Relaxed structures: LaGa0.75Lu0.25O3/K0.5Ag0.5TaO3 on BaTiO3(001)

Each layer is strained to the substrate's lattice, and an alloy is one ordered cell. In a superlattice, the layers' middles were held while the interfaces relaxed.

Bulk LaGa0.75Lu0.25O3, strained in its (001) plane, started from a⁻a⁻c⁺ tilts (LaGa0.75Lu0.25O3), relaxed in r2SCAN:
{"group": "P-1", "cell": {"a": 5.649, "b": 5.649, "c": 7.925, "alpha": 90.16, "beta": 90.21, "gamma": 90.0}, "sites": [["Ga", "1a", 0, 0, 0], ["Ga", "1b", 0, 0, 0.5], ["Ga", "1e", 0.5, 0.5, 0], ["La", "2i", 0.006, 0.5377, 0.7572], ["La", "2i", 0.4913, 0.0301, 0.7593], ["Lu", "1h", 0.5, 0.5, 0.5], ["O", "2i", 0.086, 0.0208, 0.2437], ["O", "2i", 0.1886, 0.2863, 0.5428], ["O", "2i", 0.2215, 0.2773, 0.9562], ["O", "2i", 0.2763, 0.7794, 0.9558], ["O", "2i", 0.2822, 0.8085, 0.5453], ["O", "2i", 0.4204, 0.5173, 0.2346]]}

Bulk LaGa0.75Lu0.25O3, strained in its (001) plane, started from a⁻a⁻c⁻ tilts (LaGa0.75Lu0.25O3), relaxed in r2SCAN:
{"group": "P-1", "cell": {"a": 5.649, "b": 5.649, "c": 7.926, "alpha": 90.16, "beta": 90.21, "gamma": 90.0}, "sites": [["Ga", "1a", 0, 0, 0], ["Ga", "1b", 0, 0, 0.5], ["Ga", "1e", 0.5, 0.5, 0], ["La", "2i", 0.006, 0.5378, 0.7571], ["La", "2i", 0.4912, 0.0301, 0.7593], ["Lu", "1h", 0.5, 0.5, 0.5], ["O", "2i", 0.086, 0.0207, 0.2437], ["O", "2i", 0.1887, 0.2862, 0.5428], ["O", "2i", 0.2213, 0.2775, 0.9562], ["O", "2i", 0.2764, 0.7796, 0.9557], ["O", "2i", 0.2822, 0.8085, 0.5454], ["O", "2i", 0.4203, 0.5174, 0.2346]]}

A superlattice of the two layers (6 Ag, 10 Ga, 5 K, 13 La, 3 Lu, 72 O and 11 Ta atoms), relaxed in r2SCAN:
120
Lattice="5.649 0 0 0 5.649 0 -0.0934 -0.0738 47.566" pbc="T T T"
Ta 5.643 0.045 0.088
Ga 2.87 2.87 0.082
O 4.436 1.575 0.181
K 2.843 0.052 1.982
Ag 0.024 2.859 1.998
O 2.638 2.881 1.98
O 0.148 5.537 1.993
O 4.255 1.414 3.878
Ta 2.816 2.89 3.912
O 4.224 4.247 3.921
Ta 0.014 0.057 4.004
O 1.428 1.378 3.999
O 1.389 4.22 4.071
K 2.83 0.017 5.95
O 2.868 2.81 5.945
Ag 5.634 2.856 5.947
O 5.611 0.01 5.955
Ta 0 0 7.931
O 1.414 1.411 7.93
O 4.237 1.412 7.931
Ta 2.825 2.824 7.931
O 1.412 4.237 7.931
O 4.235 4.238 7.931
O 0 0 9.913
K 2.824 0 9.913
Ag 0 2.824 9.913
O 2.824 2.824 9.913
Ta 0 0 11.896
O 1.414 1.411 11.896
O 4.237 1.412 11.896
Ta 2.825 2.825 11.896
O 1.412 4.237 11.896
O 4.235 4.238 11.895
O 0 0 13.878
K 2.825 0 13.878
Ag 0 2.825 13.878
O 2.825 2.825 13.878
O 1.395 1.421 15.803
O 1.404 4.244 15.845
Ta 0.056 -0.007 15.867
O 4.217 1.41 15.897
Ta 2.866 2.81 15.863
O 4.225 4.236 15.923
K 2.841 -0.007 17.826
Ag 0.055 2.822 17.823
O 0.105 0.065 17.859
O 2.656 2.779 17.858
O 4.401 4.076 19.605
O 4.131 1.238 19.798
Ta 2.881 2.875 19.844
Ta 0.004 0.03 19.861
O 1.608 4.353 20.002
O 1.412 1.407 20.06
O 3.144 2.841 21.77
O 5.356 5.502 21.769
La 2.825 0.136 22.005
Ag -0.021 2.874 22.048
O 1.32 1.504 23.418
O 1.626 4.45 23.544
Ga 2.784 2.842 23.729
Ga 0.032 5.596 23.771
O 4.068 1.234 23.984
O 4.33 4.145 24.095
La -0.045 2.622 25.607
O 2.381 2.86 25.621
O 0.432 0.141 25.698
La 2.851 5.493 25.691
O 4.032 1.063 27.394
O 4.585 4.006 27.364
Ga -0.022 -0.008 27.729
Lu 2.811 2.813 27.727
O 1.05 1.602 28.083
O 1.588 4.567 28.071
La 2.743 0.154 29.793
O 3.245 2.71 29.846
La 0.008 3.014 29.768
O 5.137 5.5 29.774
O 1.216 1.539 31.369
O 1.526 4.376 31.365
Ga -0.036 -0.028 31.716
Ga 2.789 2.796 31.716
O 4.051 1.217 32.066
O 4.361 4.053 32.063
O 0.443 0.083 33.647
La 5.572 2.578 33.64
O 2.332 2.888 33.575
La 2.831 5.445 33.623
O 4.006 1.043 35.319
O 4.534 3.993 35.339
Ga -0.05 -0.04 35.678
Lu 2.774 2.785 35.678
O 1.014 1.576 36.018
O 1.543 4.527 36.038
La 2.718 0.124 37.733
La -0.024 2.992 37.716
O 5.105 5.486 37.71
O 3.216 2.681 37.782
O 1.187 1.516 39.314
O 1.496 4.354 39.293
Ga -0.073 -0.052 39.639
Ga 2.764 2.777 39.643
O 4.025 1.198 40
O 4.33 4.033 39.996
O 2.318 2.877 41.506
O 0.394 0.039 41.577
La 5.55 2.555 41.58
La 2.789 5.427 41.551
O 3.956 0.99 43.268
O 4.553 3.939 43.381
Lu 2.743 2.75 43.616
Ga -0.049 5.58 43.582
O 0.943 1.609 43.863
O 1.584 4.56 43.934
O 5.222 0.017 45.61
La 2.762 0 45.668
O 3.102 2.638 45.719
La 5.554 2.801 45.675
O 1.283 4.181 47.226
O 1.403 1.284 47.304
O 4.083 4.322 47.551
